Relaxed structures: P-62m Pd2Si(10-10) on 4H SiC(10-10)

3 cells of Pd2Si(10-10) on 2 of SiC(10-10), with [1-210] along [1-210]; the film is strained by −3.9% and −4.9% in the plane and +6.1% along its normal. The learned potential PET-MAD placed the film on the substrate, for up to three pairs of terminations. DFT then relaxed up to 6 Å on each side of the interface, with the rest of the substrate held and the rest of the film rigid, and the same atoms of each slab alone.

The interface (56 C, 54 Pd and 83 Si atoms), relaxed in r2SCAN+rVV10:
193
Lattice="6.1479 0 0 0 10.0628 0 0 0 50.4" pbc="T T F"
C 1.536 0.694 7.6
C 4.61 0.694 7.6
Si 1.536 2.399 7.662
Si 4.61 2.399 7.662
C 3.072 3.258 8.219
C 6.146 3.258 8.219
Si 3.072 9.985 8.209
Si 6.146 9.985 8.209
C 3.071 8.194 8.446
C 6.146 8.194 8.446
Si 3.072 5.066 8.515
Si 6.146 5.066 8.515
Si 1.535 7.62 9.181
Si 4.609 7.62 9.181
C 1.536 5.689 9.253
C 4.61 5.689 9.253
C 3.073 0.627 10.127
C 6.147 0.627 10.127
Si 0 2.467 10.162
Si 3.074 2.467 10.162
Si 1.536 0.002 10.998
Si 4.61 0.002 10.998
C 1.536 3.169 10.985
C 4.61 3.169 10.985
C 1.536 8.179 11.034
C 4.61 8.179 11.034
Si 1.537 5.047 11.057
Si 4.611 5.047 11.057
C 3.073 5.664 11.902
C 6.147 5.664 11.902
Si 0 7.579 11.896
Si 3.074 7.579 11.896
C 1.537 0.625 12.791
C 4.611 0.625 12.791
Si 1.537 2.516 12.791
Si 4.611 2.516 12.791
Si 0 0.001 13.679
Si 3.074 0.001 13.679
C 0 3.147 13.679
C 3.074 3.147 13.679
Si 0 5.033 13.679
Si 3.074 5.033 13.679
C 0 8.178 13.679
C 3.074 8.178 13.679
C 1.537 5.656 14.566
C 4.611 5.656 14.566
Si 1.537 7.548 14.566
Si 4.611 7.548 14.566
C 0 0.625 15.454
C 3.074 0.625 15.454
Si 0 2.516 15.454
Si 3.074 2.516 15.454
Si 1.537 0.001 16.341
Si 4.611 0.001 16.341
C 1.537 3.147 16.341
C 4.611 3.147 16.341
Si 1.537 5.033 16.341
Si 4.611 5.033 16.341
C 1.537 8.178 16.341
C 4.611 8.178 16.341
C 0 5.656 17.228
C 3.074 5.656 17.228
Si 0 7.548 17.228
Si 3.074 7.548 17.228
C 1.537 0.625 18.116
C 4.611 0.625 18.116
Si 1.537 2.516 18.116
Si 4.611 2.516 18.116
Si 0 0.001 19.003
Si 3.074 0.001 19.003
C 0 3.147 19.003
C 3.074 3.147 19.003
Si 0 5.033 19.003
Si 3.074 5.033 19.003
C 0 8.178 19.003
C 3.074 8.178 19.003
C 1.537 5.656 19.89
C 4.611 5.656 19.89
Si 1.537 7.548 19.89
Si 4.611 7.548 19.89
C 0.004 0.628 20.781
C 3.082 0.627 20.787
Si -0.001 2.521 20.78
Si 3.062 2.52 20.783
C 4.604 3.151 21.64
Si 1.542 0.013 21.672
Si 4.622 0.004 21.683
C 1.524 3.152 21.689
Si 1.544 5.033 21.677
Si 4.618 5.033 21.659
C 1.549 8.185 21.655
C 4.613 8.184 21.66
Si 0.011 7.549 22.514
Si 3.078 7.56 22.543
C 0.001 5.656 22.551
C 3.099 5.665 22.564
C 1.542 0.655 23.441
Si 4.567 2.519 23.402
C 4.645 0.635 23.467
Si 1.512 2.53 23.501
C 0.031 8.216 24.249
C 3.071 3.12 24.319
C 6.06 3.155 24.336
Si -0.001 5.026 24.341
Si 3.102 4.982 24.345
C 3.087 8.252 24.336
Si 0.055 0.033 24.401
Si 3.079 0.123 24.371
C 1.552 5.686 25.073
Si 1.519 7.512 25.118
Si 4.669 7.617 25.144
C 4.654 5.735 25.249
Si 5.488 2.435 26.015
Pd 3.162 1.977 26.219
Pd 2.72 9.015 26.702
Pd 0.463 0.602 26.814
Pd 2.692 5.414 26.9
Si 5.1 5.443 27.103
Si 5.113 8.817 27.147
Pd 0.73 3.671 27.371
Pd 0.787 7.178 27.448
Pd 4.069 3.661 28.485
Pd 3.999 0.482 28.57
Si 2.244 2.049 28.59
Pd 3.911 7.159 28.71
Si 2.228 8.946 29.023
Si 2.222 5.301 29.168
Pd 0.036 1.997 29.378
Pd 6.038 5.439 29.388
Pd 6.08 8.902 29.38
Pd 3.613 2.112 30.846
Si 5.314 3.709 30.906
Pd 1.548 7.134 30.891
Si 5.318 7.138 30.949
Si 5.292 0.464 30.975
Pd 1.522 3.785 31.037
Pd 3.697 5.416 31.006
Pd 3.682 8.82 30.974
Pd 1.548 0.394 31.063
Pd 6.073 2.096 32.557
Pd 6.073 5.45 32.557
Pd 6.073 8.804 32.557
Si 2.222 2.098 32.937
Si 2.222 5.452 32.937
Si 2.222 8.806 32.937
Pd 3.993 0.42 33.274
Pd 3.993 3.775 33.274
Pd 3.993 7.129 33.274
Pd 0.917 0.42 34.575
Pd 0.917 3.775 34.575
Pd 0.917 7.129 34.575
Si 5.295 2.096 34.912
Si 5.295 5.45 34.912
Si 5.295 8.805 34.912
Pd 2.997 2.096 35.288
Pd 2.997 5.45 35.288
Pd 2.997 8.805 35.288
Si 2.221 0.417 36.895
Pd 4.593 0.409 36.893
Pd 0.577 2.091 36.895
Si 2.221 3.771 36.895
Pd 4.593 3.764 36.893
Pd 0.577 5.445 36.895
Si 2.221 7.126 36.895
Pd 4.593 7.118 36.893
Pd 0.577 8.799 36.895
Pd 2.994 2.091 38.501
Pd 2.994 5.446 38.501
Pd 2.994 8.8 38.501
Si 5.293 2.095 38.855
Si 5.293 5.449 38.855
Si 5.293 8.803 38.855
Pd 0.906 0.414 39.181
Pd 0.906 3.769 39.181
Pd 0.906 7.123 39.181
Pd 3.999 0.413 40.504
Pd 3.999 3.768 40.504
Pd 3.999 7.122 40.504
Si 2.262 2.093 40.865
Si 2.262 5.447 40.865
Si 2.262 8.801 40.865
Pd 6.079 2.091 41.186
Pd 6.079 5.445 41.186
Pd 6.079 8.8 41.186
Pd 1.645 0.415 42.536
Pd 1.645 3.77 42.536
Pd 1.645 7.124 42.536
Si 5.427 0.414 42.804
Si 5.427 3.768 42.804
Si 5.427 7.122 42.804
Pd 3.808 2.091 42.879
Pd 3.808 5.445 42.879
Pd 3.808 8.8 42.879

The strained slab of P-62m Pd2Si(10-10) alone (54 Pd and 27 Si atoms), relaxed in r2SCAN+rVV10:
81
Lattice="6.1479 0 0 0 10.0628 0 0 0 30.24" pbc="T T F"
Pd 3.098 2.053 6.988
Pd 3.105 5.546 6.987
Pd 3.051 8.848 6.996
Si 5.376 2.204 7.448
Si 5.382 5.415 7.449
Si 5.345 8.827 7.448
Pd 0.876 0.471 7.675
Pd 1.02 3.807 7.7
Pd 0.895 7.137 7.676
Pd 4.158 0.439 8.991
Pd 4.074 3.803 8.988
Pd 4.146 7.173 8.991
Si 2.317 2.074 9.217
Si 2.315 5.528 9.217
Si 2.327 8.844 9.219
Pd 0.05 2.159 9.787
Pd 0.047 5.456 9.787
Pd 0.07 8.832 9.787
Si 5.348 0.452 11.302
Pd 3.684 2.123 11.263
Si 5.336 3.805 11.323
Pd 3.685 5.486 11.262
Si 5.346 7.158 11.305
Pd 3.683 8.838 11.269
Pd 1.583 0.456 11.414
Pd 1.585 7.153 11.421
Pd 1.593 3.806 11.454
Pd 6.088 2.127 12.904
Pd 6.088 5.482 12.904
Pd 6.088 8.836 12.904
Si 2.236 2.13 13.284
Si 2.236 5.484 13.284
Si 2.236 8.838 13.284
Pd 4.008 0.452 13.621
Pd 4.008 3.806 13.621
Pd 4.008 7.161 13.621
Pd 0.932 0.452 14.922
Pd 0.932 3.806 14.922
Pd 0.932 7.161 14.922
Si 5.31 2.128 15.259
Si 5.31 5.482 15.259
Si 5.31 8.837 15.259
Pd 3.012 2.128 15.635
Pd 3.012 5.482 15.635
Pd 3.012 8.837 15.635
Si 2.236 0.449 17.242
Pd 4.607 0.441 17.24
Pd 0.591 2.123 17.242
Si 2.236 3.803 17.242
Pd 4.607 3.796 17.24
Pd 0.591 5.477 17.242
Pd 4.607 7.15 17.24
Si 2.236 7.157 17.242
Pd 0.591 8.831 17.242
Pd 3.009 2.123 18.848
Pd 3.009 5.478 18.848
Pd 3.009 8.832 18.848
Si 5.308 2.126 19.202
Si 5.308 5.481 19.202
Si 5.308 8.835 19.202
Pd 0.921 0.446 19.528
Pd 0.921 3.801 19.528
Pd 0.921 7.155 19.528
Pd 4.014 0.445 20.851
Pd 4.014 3.8 20.851
Pd 4.014 7.154 20.851
Si 2.277 2.124 21.213
Si 2.277 5.479 21.213
Si 2.277 8.833 21.213
Pd 6.094 2.123 21.533
Pd 6.094 5.477 21.533
Pd 6.094 8.831 21.533
Pd 1.66 0.447 22.883
Pd 1.66 3.801 22.883
Pd 1.66 7.156 22.883
Si 5.442 0.446 23.151
Pd 3.823 2.123 23.226
Si 5.442 3.8 23.151
Pd 3.823 5.477 23.226
Si 5.442 7.154 23.151
Pd 3.823 8.831 23.226

The interface (56 C, 54 Pd and 83 Si atoms), relaxed in r2SCAN+rVV10:
193
Lattice="6.1479 0 0 0 10.0628 0 0 0 50.4" pbc="T T F"
C 1.536 0.694 7.515
C 4.61 0.694 7.515
Si 1.536 2.399 7.577
Si 4.61 2.399 7.577
C 3.072 3.258 8.134
C 6.146 3.258 8.134
Si 3.072 9.985 8.124
Si 6.146 9.985 8.124
Si 3.072 5.066 8.43
Si 6.146 5.066 8.43
C 3.071 8.194 8.361
C 6.146 8.194 8.361
Si 1.535 7.62 9.096
Si 4.609 7.62 9.096
C 1.536 5.689 9.168
C 4.61 5.689 9.168
C 3.073 0.627 10.042
C 6.147 0.627 10.042
Si 0 2.467 10.077
Si 3.074 2.467 10.077
Si 1.536 0.002 10.913
Si 4.61 0.002 10.913
C 1.536 3.169 10.9
C 4.61 3.169 10.9
C 1.536 8.179 10.95
C 4.61 8.179 10.95
Si 1.537 5.047 10.973
Si 4.611 5.047 10.973
C 3.073 5.664 11.817
C 6.147 5.664 11.817
Si 0 7.579 11.811
Si 3.074 7.579 11.811
C 1.537 0.625 12.707
C 4.611 0.625 12.707
Si 1.537 2.516 12.707
Si 4.611 2.516 12.707
Si 0 0.001 13.594
Si 3.074 0.001 13.594
C 0 3.147 13.594
C 3.074 3.147 13.594
Si 0 5.033 13.594
Si 3.074 5.033 13.594
C 0 8.178 13.594
C 3.074 8.178 13.594
C 1.537 5.656 14.481
C 4.611 5.656 14.481
Si 1.537 7.548 14.481
Si 4.611 7.548 14.481
C 0 0.625 15.369
C 3.074 0.625 15.369
Si 0 2.516 15.369
Si 3.074 2.516 15.369
Si 1.537 0.001 16.256
Si 4.611 0.001 16.256
C 1.537 3.147 16.256
C 4.611 3.147 16.256
Si 1.537 5.033 16.256
Si 4.611 5.033 16.256
C 1.537 8.178 16.256
C 4.611 8.178 16.256
C 0 5.656 17.143
C 3.074 5.656 17.143
Si 0 7.548 17.143
Si 3.074 7.548 17.143
C 1.537 0.625 18.031
C 4.611 0.625 18.031
Si 1.537 2.516 18.031
Si 4.611 2.516 18.031
Si 0 0.001 18.918
Si 3.074 0.001 18.918
C 0 3.147 18.918
C 3.074 3.147 18.918
Si 0 5.033 18.918
Si 3.074 5.033 18.918
C 0 8.178 18.918
C 3.074 8.178 18.918
C 1.537 5.656 19.806
C 4.611 5.656 19.806
Si 1.537 7.548 19.806
Si 4.611 7.548 19.806
C 3.07 0.63 20.7
C 6.137 0.631 20.689
Si 3.067 2.524 20.712
Si 6.139 2.526 20.704
Si 1.523 0.009 21.568
Si 4.608 0.012 21.591
C 4.604 3.147 21.605
C 1.524 3.15 21.587
Si 1.531 5.03 21.585
Si 4.605 5.028 21.591
C 1.538 8.187 21.563
C 4.601 8.187 21.573
C 6.143 5.664 22.449
Si 0 7.538 22.413
C 3.066 5.654 22.497
Si 3.064 7.557 22.455
C 1.493 0.646 23.334
C 4.618 0.646 23.38
Si 1.49 2.539 23.395
Si 4.614 2.536 23.429
Si 3.04 0.115 24.228
C 3.039 3.107 24.243
Si 0.005 5.029 24.238
C 6.145 8.179 24.155
C 3.067 8.273 24.242
C 6.135 3.195 24.272
Si 3.041 4.984 24.303
Si 6.145 10.051 24.267
Si 1.527 7.571 25.048
Si 4.611 7.565 25.032
C 1.521 5.728 25.076
C 4.602 5.682 25.096
Pd 2.647 1.764 25.993
Pd 0.172 3.124 26.517
Pd 0.379 0.095 26.678
Si 4.728 1.479 26.792
Si 4.713 4.997 26.866
Pd 0.283 6.758 27.012
Pd 2.298 4.996 27.125
Si 4.764 8.535 27.17
Pd 2.399 8.431 27.35
Pd 4.007 3.214 28.345
Si 1.704 3.217 28.558
Pd 4.012 0.152 28.74
Pd 4.084 6.639 28.749
Si 1.698 0.131 28.869
Pd 0.013 1.73 29.034
Pd 0.018 4.864 29.006
Si 1.703 6.647 28.956
Pd 0.048 8.467 29.108
Pd 2.56 4.877 30.347
Pd 2.537 1.801 30.412
Pd 2.569 8.407 30.419
Si 4.773 1.679 30.957
Si 4.793 4.998 30.953
Si 4.808 8.406 30.987
Pd 0.543 0.04 31.304
Pd 0.466 3.354 31.316
Pd 0.547 6.664 31.257
Pd 3.476 0.004 32.519
Pd 3.476 3.358 32.519
Pd 3.476 6.713 32.519
Si 1.706 1.68 32.856
Si 1.706 5.034 32.856
Si 1.706 8.388 32.856
Pd 5.556 1.68 33.232
Pd 5.556 5.034 33.232
Pd 5.556 8.389 33.232
Si 4.779 0.001 34.839
Pd 3.135 1.674 34.839
Pd 1.003 3.348 34.838
Si 4.779 3.355 34.839
Pd 3.135 5.029 34.839
Pd 1.003 6.702 34.838
Si 4.779 6.709 34.839
Pd 3.135 8.383 34.839
Pd 1.003 10.056 34.838
Pd 5.557 1.679 36.444
Pd 5.557 5.034 36.444
Pd 5.557 8.388 36.444
Si 1.706 1.681 36.823
Si 1.706 5.036 36.823
Si 1.706 8.39 36.823
Pd 3.478 0.004 37.16
Pd 3.478 3.358 37.16
Pd 3.478 6.713 37.16
Pd 0.449 0.002 38.406
Pd 0.449 3.357 38.406
Pd 0.449 6.711 38.406
Si 4.779 1.682 38.749
Si 4.779 5.037 38.749
Si 4.779 8.391 38.749
Pd 2.509 1.681 39.196
Pd 2.509 5.035 39.196
Pd 2.509 8.389 39.196
Pd 0.047 1.68 40.66
Pd 0.047 5.034 40.66
Pd 0.047 8.389 40.66
Si 1.694 0.003 40.839
Si 1.694 3.357 40.839
Si 1.694 6.712 40.839
Pd 4.039 0.003 40.901
Pd 4.039 3.357 40.901
Pd 4.039 6.711 40.901
Pd 2.368 1.68 42.463
Pd 2.368 5.035 42.463
Pd 2.368 8.389 42.463
Si 4.689 1.68 42.662
Si 4.689 5.034 42.662
Si 4.689 8.388 42.662
Pd 0.148 0.002 42.942
Pd 0.148 3.357 42.942
Pd 0.148 6.711 42.942

The strained slab of P-62m Pd2Si(10-10) alone (54 Pd and 27 Si atoms), relaxed in r2SCAN+rVV10:
81
Lattice="6.1479 0 0 0 10.0628 0 0 0 30.24" pbc="T T F"
Pd 0.063 0.016 7.048
Pd 0.063 3.37 7.048
Pd 0.063 6.724 7.048
Si 4.604 1.693 7.227
Si 4.604 5.047 7.227
Si 4.604 8.402 7.227
Pd 2.292 1.693 7.471
Pd 2.292 5.047 7.471
Pd 2.292 8.402 7.471
Pd 3.993 0.016 8.978
Pd 3.993 3.37 8.978
Pd 3.993 6.725 8.978
Si 1.632 0.016 9.092
Si 1.632 3.37 9.092
Si 1.632 6.725 9.092
Pd 6.121 1.693 9.328
Pd 6.121 5.047 9.328
Pd 6.121 8.402 9.328
Pd 2.497 1.693 10.71
Pd 2.497 5.048 10.71
Pd 2.497 8.402 10.71
Si 4.745 1.693 11.241
Si 4.745 5.047 11.241
Si 4.745 8.401 11.241
Pd 0.472 0.016 11.572
Pd 0.472 3.37 11.572
Pd 0.472 6.724 11.572
Pd 3.428 0.017 12.8
Pd 3.428 3.371 12.8
Pd 3.428 6.725 12.8
Si 1.658 1.693 13.138
Si 1.658 5.047 13.138
Si 1.658 8.401 13.138
Pd 5.508 1.693 13.514
Pd 5.508 5.047 13.514
Pd 5.508 8.401 13.514
Pd 0.955 0.006 15.119
Si 4.732 0.013 15.12
Pd 3.087 1.687 15.12
Pd 0.955 3.36 15.119
Si 4.732 3.368 15.12
Pd 3.087 5.041 15.12
Pd 0.955 6.715 15.119
Si 4.732 6.722 15.12
Pd 3.087 8.396 15.12
Pd 5.509 1.692 16.725
Pd 5.509 5.046 16.725
Pd 5.509 8.401 16.725
Si 1.658 1.694 17.105
Si 1.658 5.048 17.105
Si 1.658 8.403 17.105
Pd 3.43 0.017 17.441
Pd 3.43 3.371 17.441
Pd 3.43 6.725 17.441
Pd 0.401 0.015 18.687
Pd 0.401 3.369 18.687
Pd 0.401 6.724 18.687
Si 4.731 1.695 19.031
Si 4.731 5.049 19.031
Si 4.731 8.404 19.031
Pd 2.461 1.693 19.477
Pd 2.461 5.048 19.477
Pd 2.461 8.402 19.477
Pd 0 1.693 20.942
Pd 0 5.047 20.942
Pd 0 8.401 20.942
Si 1.646 0.016 21.12
Si 1.646 3.37 21.12
Si 1.646 6.724 21.12
Pd 3.991 0.015 21.183
Pd 3.991 3.37 21.183
Pd 3.991 6.724 21.183
Pd 2.32 1.693 22.744
Pd 2.32 5.047 22.744
Pd 2.32 8.402 22.744
Si 4.641 1.693 22.943
Si 4.641 5.047 22.943
Si 4.641 8.401 22.943
Pd 0.1 0.015 23.223
Pd 0.1 3.369 23.223
Pd 0.1 6.724 23.223

The interface (56 C, 54 Pd and 83 Si atoms), relaxed in r2SCAN+rVV10:
193
Lattice="6.1479 0 0 0 10.0628 0 0 0 50.4" pbc="T T F"
C 1.536 0.694 7.464
C 4.61 0.694 7.464
Si 1.536 2.399 7.526
Si 4.61 2.399 7.526
C 3.072 3.258 8.083
C 6.146 3.258 8.083
Si 3.072 9.985 8.074
Si 6.146 9.985 8.074
C 3.071 8.194 8.311
C 6.146 8.194 8.311
Si 3.072 5.066 8.38
Si 6.146 5.066 8.38
Si 1.535 7.62 9.045
Si 4.609 7.62 9.045
C 1.536 5.689 9.117
C 4.61 5.689 9.117
C 3.073 0.627 9.991
C 6.147 0.627 9.991
Si 0 2.467 10.026
Si 3.074 2.467 10.026
C 1.536 3.169 10.85
C 4.61 3.169 10.85
Si 1.536 0.002 10.862
Si 4.61 0.002 10.862
Si 1.537 5.047 10.922
Si 4.611 5.047 10.922
C 1.536 8.179 10.899
C 4.61 8.179 10.899
C 3.073 5.664 11.767
C 6.147 5.664 11.767
Si 0 7.579 11.76
Si 3.074 7.579 11.76
C 1.537 0.625 12.656
C 4.611 0.625 12.656
Si 1.537 2.516 12.656
Si 4.611 2.516 12.656
Si 0 0.001 13.543
Si 3.074 0.001 13.543
C 0 3.147 13.543
C 3.074 3.147 13.543
Si 0 5.033 13.543
Si 3.074 5.033 13.543
C 0 8.178 13.543
C 3.074 8.178 13.543
C 1.537 5.656 14.431
C 4.611 5.656 14.431
Si 1.537 7.548 14.431
Si 4.611 7.548 14.431
C 0 0.625 15.318
C 3.074 0.625 15.318
Si 0 2.516 15.318
Si 3.074 2.516 15.318
Si 1.537 0.001 16.205
Si 4.611 0.001 16.205
C 1.537 3.147 16.205
C 4.611 3.147 16.205
Si 1.537 5.033 16.205
Si 4.611 5.033 16.205
C 1.537 8.178 16.205
C 4.611 8.178 16.205
C 0 5.656 17.093
C 3.074 5.656 17.093
Si 0 7.548 17.093
Si 3.074 7.548 17.093
C 1.537 0.625 17.98
C 4.611 0.625 17.98
Si 1.537 2.516 17.98
Si 4.611 2.516 17.98
Si 0 0.001 18.867
Si 3.074 0.001 18.867
C 0 3.147 18.867
C 3.074 3.147 18.867
Si 0 5.033 18.867
Si 3.074 5.033 18.867
C 0 8.178 18.867
C 3.074 8.178 18.867
C 1.537 5.656 19.755
C 4.611 5.656 19.755
Si 1.537 7.548 19.755
Si 4.611 7.548 19.755
C 3.086 0.631 20.639
C 0.005 0.63 20.651
Si 0.008 2.524 20.662
Si 3.084 2.526 20.653
Si 1.553 0.011 21.519
Si 4.614 0.012 21.543
C 1.553 3.15 21.539
Si 1.544 5.029 21.533
Si 4.618 5.03 21.539
C 1.535 8.188 21.512
C 4.622 8.188 21.523
C 4.617 3.148 21.555
C 0.011 5.654 22.443
C 3.079 5.667 22.396
Si 3.072 7.543 22.363
Si 0.012 7.554 22.402
C 1.583 0.647 23.287
C 4.604 0.645 23.333
Si 1.582 2.538 23.349
Si 4.614 2.537 23.375
C 3.07 8.188 24.102
Si 0.036 0.11 24.169
C 0.037 3.107 24.195
C 3.09 3.199 24.229
Si 0.038 4.982 24.246
Si 3.072 5.035 24.184
C 0.012 8.27 24.194
Si 3.074 10.061 24.244
C 1.556 5.722 25.024
C 4.626 5.688 25.023
Si 1.551 7.563 25
Si 4.601 7.566 24.961
Pd 0.444 1.756 25.935
Pd 2.816 3.28 26.53
Si 4.469 1.757 26.595
Pd 2.776 0.252 26.688
Si 4.528 5.067 26.795
Pd 2.817 6.845 27.01
Pd 0.829 5.067 27.099
Si 4.456 8.624 27.053
Pd 0.755 8.576 27.202
Pd 5.251 3.341 28.277
Pd 5.292 0.343 28.371
Pd 5.215 6.769 28.443
Si 1.407 3.353 28.699
Si 1.426 0.256 28.818
Si 1.374 6.824 28.878
Pd 3.176 5.047 29.126
Pd 3.169 1.842 29.152
Pd 3.236 8.6 29.192
Pd 0.089 5.095 30.389
Pd 0.042 8.546 30.397
Pd 0.082 1.855 30.461
Si 4.456 3.484 30.747
Si 4.459 0.191 30.772
Si 4.456 6.795 30.783
Pd 2.154 6.841 31.137
Pd 2.153 0.14 31.162
Pd 2.171 3.489 31.167
Pd 5.889 0.136 32.745
Si 1.385 1.816 32.746
Pd 3.757 1.809 32.744
Pd 5.889 3.49 32.745
Si 1.385 5.171 32.746
Pd 3.757 5.163 32.744
Pd 5.889 6.844 32.745
Si 1.385 8.525 32.746
Pd 3.757 8.517 32.744
Pd 2.163 0.141 34.35
Pd 2.163 3.495 34.35
Pd 2.163 6.849 34.35
Si 4.46 0.143 34.73
Si 4.46 3.497 34.73
Si 4.46 6.851 34.73
Pd 0.083 1.82 35.066
Pd 0.083 5.174 35.066
Pd 0.083 8.528 35.066
Pd 3.155 1.82 36.367
Pd 3.155 5.174 36.367
Pd 3.155 8.528 36.367
Si 1.385 0.141 36.705
Si 1.385 3.496 36.705
Si 1.385 6.85 36.705
Pd 5.235 0.141 37.081
Pd 5.235 3.496 37.081
Pd 5.235 6.85 37.081
Pd 0.703 1.819 38.634
Pd 0.703 5.173 38.634
Pd 0.703 8.527 38.634
Pd 2.816 0.143 38.698
Si 4.461 1.82 38.653
Pd 2.816 3.497 38.698
Si 4.461 5.174 38.653
Pd 2.816 6.852 38.698
Si 4.461 8.529 38.653
Pd 5.276 0.142 40.214
Pd 5.276 3.497 40.214
Pd 5.276 6.851 40.214
Si 1.407 0.149 40.709
Si 1.407 3.503 40.709
Si 1.407 6.857 40.709
Pd 3.206 1.821 40.977
Pd 3.206 5.175 40.977
Pd 3.206 8.529 40.977
Pd 6.1 1.816 42.286
Pd 6.1 5.17 42.286
Pd 6.1 8.524 42.286
Si 4.388 0.142 42.525
Si 4.388 3.496 42.525
Si 4.388 6.851 42.525
Pd 2.096 0.139 42.963
Pd 2.096 3.494 42.963
Pd 2.096 6.848 42.963

The strained slab of P-62m Pd2Si(10-10) alone (54 Pd and 27 Si atoms), relaxed in r2SCAN+rVV10:
81
Lattice="6.1479 0 0 0 10.0628 0 0 0 30.24" pbc="T T F"
Pd 3.068 0.155 6.997
Pd 3.068 3.507 6.997
Pd 3.068 6.862 6.997
Si 4.697 1.831 7.05
Si 4.696 5.184 7.052
Si 4.696 8.54 7.053
Pd 0.902 1.831 7.376
Pd 0.903 5.185 7.377
Pd 0.903 8.54 7.377
Pd 5.335 0.154 8.698
Pd 5.334 3.508 8.698
Pd 5.334 6.862 8.697
Si 1.536 0.155 9.032
Si 1.536 3.507 9.032
Si 1.536 6.862 9.032
Pd 3.281 1.831 9.389
Pd 3.279 5.185 9.387
Pd 3.28 8.54 9.387
Pd 0.16 1.831 10.711
Pd 0.159 5.185 10.711
Pd 0.159 8.539 10.711
Si 4.551 0.154 11.04
Si 4.551 3.508 11.04
Si 4.55 6.862 11.039
Pd 2.254 0.153 11.401
Pd 2.254 3.508 11.402
Pd 2.254 6.862 11.401
Pd 5.982 0.153 13.005
Si 1.478 1.834 13.005
Pd 3.85 1.826 13.004
Pd 5.982 3.507 13.005
Si 1.478 5.188 13.005
Pd 3.85 5.181 13.004
Pd 5.982 6.862 13.005
Si 1.478 8.542 13.005
Pd 3.85 8.535 13.004
Pd 2.256 0.158 14.609
Pd 2.256 3.513 14.609
Pd 2.256 6.867 14.609
Si 4.553 0.16 14.989
Si 4.553 3.514 14.989
Si 4.553 6.869 14.989
Pd 0.177 1.837 15.326
Pd 0.177 5.191 15.326
Pd 0.177 8.546 15.326
Pd 3.249 1.837 16.627
Pd 3.249 5.191 16.627
Pd 3.249 8.546 16.627
Si 1.478 0.159 16.964
Si 1.478 3.513 16.964
Si 1.478 6.867 16.964
Pd 5.329 0.159 17.34
Pd 5.329 3.513 17.34
Pd 5.329 6.867 17.34
Pd 0.797 1.836 18.894
Si 4.555 1.837 18.912
Pd 0.797 5.19 18.894
Si 4.555 5.192 18.912
Pd 0.797 8.545 18.894
Si 4.555 8.546 18.912
Pd 2.909 0.16 18.958
Pd 2.909 3.515 18.958
Pd 2.909 6.869 18.958
Pd 5.369 0.16 20.473
Pd 5.369 3.514 20.473
Pd 5.369 6.868 20.473
Si 1.5 0.166 20.968
Si 1.5 3.521 20.968
Si 1.5 6.875 20.968
Pd 3.299 1.838 21.236
Pd 3.299 5.192 21.236
Pd 3.299 8.547 21.236
Pd 0.046 1.833 22.546
Pd 0.046 5.187 22.546
Pd 0.046 8.541 22.546
Si 4.481 0.159 22.785
Si 4.481 3.514 22.785
Si 4.481 6.868 22.785
Pd 2.19 0.157 23.223
Pd 2.19 3.511 23.223
Pd 2.19 6.865 23.223
